Relaxed crystal structures

Pd4PbSb2As (Imm2), relaxed in r2SCAN+rVV10:
{"group": "Imm2", "cell": {"a": 4.055, "b": 11.469, "c": 6.802}, "sites": [["Pd", "4d", 0, 0.12, 0], ["Pd", "4d", 0, 0.3667, 0.078], ["Pb", "2a", 0, 0, 0.3841], ["Sb", "4d", 0, 0.2748, 0.7016], ["As", "2b", 0, 0.5, 0.3687]]}

PdAsS (P213), relaxed in r2SCAN+rVV10:
{"group": "P2_13", "cell": {"a": 5.967}, "sites": [["Pd", "4a", 1.0004, 1.0004, 1.0004], ["As", "4a", 0.6126, 0.6126, 0.6126], ["S", "4a", 0.3932, 0.3932, 0.3932]]}

CaPd2As2 (I4/mmm), relaxed in r2SCAN+rVV10:
{"group": "I4/mmm", "cell": {"a": 4.282, "c": 10.192}, "sites": [["Ca", "2a", 0, 0, 0], ["Pd", "4d", 0, 0.5, 0.25], ["As", "4e", 0, 0, 0.3805]]}

PdAs3 (Im-3), relaxed in r2SCAN+rVV10:
{"group": "Im-3", "cell": {"a": 8.661}, "sites": [["Pd", "8c", 0.25, 0.25, 0.25], ["As", "24g", 0, 0.3554, 0.1437]]}

Pd2AsSe3 (P21), relaxed in r2SCAN+rVV10:
{"group": "P2_1", "cell": {"a": 6.133, "b": 6.14, "c": 6.216, "beta": 89.14}, "sites": [["Pd", "2a", 0.0079, 0.005, 0.7489], ["Pd", "2a", 0.4995, 0.9968, 0.2595], ["As", "2a", 0.6128, 0.6174, 0.3668], ["Se", "2a", 0.3895, 0.3918, 0.139], ["Se", "2a", 0.8857, 0.3898, 0.8605], ["Se", "2a", 0.1148, 0.6158, 0.6377]]}

SrPdAs2 (Pmmm), relaxed in r2SCAN+rVV10:
{"group": "Pmmm", "cell": {"a": 4.118, "b": 5.33, "c": 4.38}, "sites": [["Pd", "1a", 0, 0, 0], ["As", "2o", 0.5, 0.2627, 0], ["Sr", "1g", 0, 0.5, 0.5]]}

SrPdAs2 (Cmcm), relaxed in r2SCAN+rVV10:
{"group": "Cmcm", "cell": {"a": 5.371, "b": 11.798, "c": 6.022}, "sites": [["Pd", "4a", 0, 0, 0], ["As", "8g", 0.2706, 0.1161, 0.25], ["Sr", "4c", 0, 0.3572, 0.25]]}

CaPdAs2 (Cmcm), relaxed in r2SCAN+rVV10:
{"group": "Cmcm", "cell": {"a": 5.332, "b": 11.153, "c": 5.848}, "sites": [["Pd", "4a", 0, 0, 0], ["As", "8g", 0.2711, 0.1277, 0.25], ["Ca", "4c", 0, 0.367, 0.25]]}

SrPd2As2 (P4/mmm), relaxed in r2SCAN+rVV10:
{"group": "P4/mmm", "cell": {"a": 4.274, "c": 5.443}, "sites": [["Sr", "1a", 0, 0, 0], ["Pd", "2e", 0, 0.5, 0.5], ["As", "2h", 0.5, 0.5, 0.2407]]}

SrPdAsP (Amm2), relaxed in r2SCAN+rVV10:
{"group": "Amm2", "cell": {"a": 5.946, "b": 5.254, "c": 11.607}, "sites": [["Pd", "4c", 0.2553, 0, 0], ["As", "4d", 0, 0.2701, 0.1211], ["P", "4e", 0.5, 0.2912, 0.8997], ["Sr", "2a", 0, 0, 0.3628], ["Sr", "2b", 0.5, 0, 0.6648]]}

SrPdAsP (Amm2), relaxed in r2SCAN:
{"group": "Amm2", "cell": {"a": 5.981, "b": 5.268, "c": 11.683}, "sites": [["Pd", "4c", 0.2558, 0, 0], ["As", "4d", 0, 0.27, 0.1197], ["P", "4e", 0.5, 0.2912, 0.9005], ["Sr", "2a", 0, 0, 0.362], ["Sr", "2b", 0.5, 0, 0.665]]}
